Relaxed crystal structures

TaGe2 (P6222), relaxed in PBE:
{"group": "P6_222", "cell": {"a": 5.008, "c": 6.798}, "sites": [["Ta", "3c", 0.5, 0, 0], ["Ge", "6i", 0.1643, 0.3286, 0]]}

TaCoGe (Pnma), relaxed in PBE:
{"group": "Pnma", "cell": {"a": 6.315, "b": 3.751, "c": 7.146}, "sites": [["Ta", "4c", 0.0214, 0.25, 0.6832], ["Co", "4c", 0.1404, 0.25, 0.0631], ["Ge", "4c", 0.7689, 0.25, 0.1188]]}

Ta5Ge3B (P63/mcm), relaxed in PBE:
{"group": "P6_3/mcm", "cell": {"a": 7.727, "c": 5.365}, "sites": [["Ta", "4d", "1/3", "2/3", 0], ["Ta", "6g", 0.2431, 0, 0.25], ["Ge", "6g", 0.5984, 0, 0.25], ["B", "2b", 0, 0, 0]]}

W5Ge3 (I4/mcm), relaxed in PBE:
{"group": "I4/mcm", "cell": {"a": 9.879, "c": 5.061}, "sites": [["W", "4b", 0, 0.5, 0.25], ["W", "16k", 0.0741, 0.2309, 0], ["Ge", "4a", 0, 0, 0.25], ["Ge", "8h", 0.1701, 0.6701, 0]]}

TaOsGe (Pnma), relaxed in PBE:
{"group": "Pnma", "cell": {"a": 6.288, "b": 4.051, "c": 7.44}, "sites": [["Ta", "4c", 0.0221, 0.25, 0.6845], ["Os", "4c", 0.1579, 0.25, 0.0561], ["Ge", "4c", 0.7659, 0.25, 0.1247]]}

TaIrGe (Pnma), relaxed in PBE:
{"group": "Pnma", "cell": {"a": 6.464, "b": 3.922, "c": 7.459}, "sites": [["Ta", "4c", 0.0264, 0.25, 0.6796], ["Ir", "4c", 0.1439, 0.25, 0.0634], ["Ge", "4c", 0.7571, 0.25, 0.122]]}

Ta3W2Ge3B (P63/mcm), relaxed in PBE:
{"group": "P6_3/mcm", "cell": {"a": 7.671, "c": 5.28}, "sites": [["W", "4d", "1/3", "2/3", 0], ["Ta", "6g", 0.2432, 0, 0.25], ["Ge", "6g", 0.5975, 0, 0.25], ["B", "2b", 0, 0, 0]]}

V5Ge3B (P63/mcm), relaxed in PBE:
{"group": "P6_3/mcm", "cell": {"a": 7.347, "c": 4.939}, "sites": [["V", "4d", "1/3", "2/3", 0], ["V", "6g", 0.2426, 0, 0.25], ["Ge", "6g", 0.6005, 0, 0.25], ["B", "2b", 0, 0, 0]]}

TaGeB (Cmcm), relaxed in PBE:
{"group": "Cmcm", "cell": {"a": 3.334, "b": 14.162, "c": 3.223}, "sites": [["Ta", "4c", 0, 0.4066, 0.25], ["Ge", "4c", 0, 0.1964, 0.25], ["B", "4c", 0, 0.0294, 0.25]]}

Ta4WGe3B (P-31m), relaxed in PBE:
{"group": "P-31m", "cell": {"a": 7.697, "c": 5.327}, "sites": [["Ta", "2c", "1/3", "2/3", 0], ["W", "2d", "1/3", "2/3", 0.5], ["Ta", "6k", 0.2428, 0, 0.2474], ["Ge", "6k", 0.5978, 0, 0.2573], ["B", "1a", 0, 0, 0], ["B", "1b", 0, 0, 0.5]]}

IrGe (Pnma), relaxed in PBE:
{"group": "Pnma", "cell": {"a": 5.598, "b": 3.633, "c": 6.308}, "sites": [["Ir", "4c", 0.0026, 0.25, 0.2087], ["Ge", "4c", 0.1936, 0.25, 0.5804]]}

Ta4WGe3B (Cmcm), relaxed in PBE:
{"group": "Cmcm", "cell": {"a": 13.215, "b": 7.572, "c": 5.508}, "sites": [["Ta", "8e", 0.3321, 0, 0], ["Ta", "8g", 0.1188, 0.8739, 0.25], ["W", "4c", 0, 0.226, 0.25], ["Ge", "4c", 0, 0.5882, 0.25], ["Ge", "8g", 0.1986, 0.1998, 0.25], ["B", "4a", 0, 0, 0]]}

Ta4VGe3B (Cmcm), relaxed in PBE:
{"group": "Cmcm", "cell": {"a": 13.259, "b": 7.64, "c": 5.349}, "sites": [["Ta", "8e", 0.3314, 0, 0], ["Ta", "8g", 0.1206, 0.8735, 0.25], ["V", "4c", 0, 0.2353, 0.25], ["Ge", "4c", 0, 0.5891, 0.25], ["Ge", "8g", 0.1953, 0.2, 0.25], ["B", "4a", 0, 0, 0]]}

Ta3V2Ge3B (P63/mcm), relaxed in PBE:
{"group": "P6_3/mcm", "cell": {"a": 7.633, "c": 5.112}, "sites": [["V", "4d", "1/3", "2/3", 0], ["Ta", "6g", 0.2453, 0, 0.25], ["Ge", "6g", 0.5932, 0, 0.25], ["B", "2b", 0, 0, 0]]}
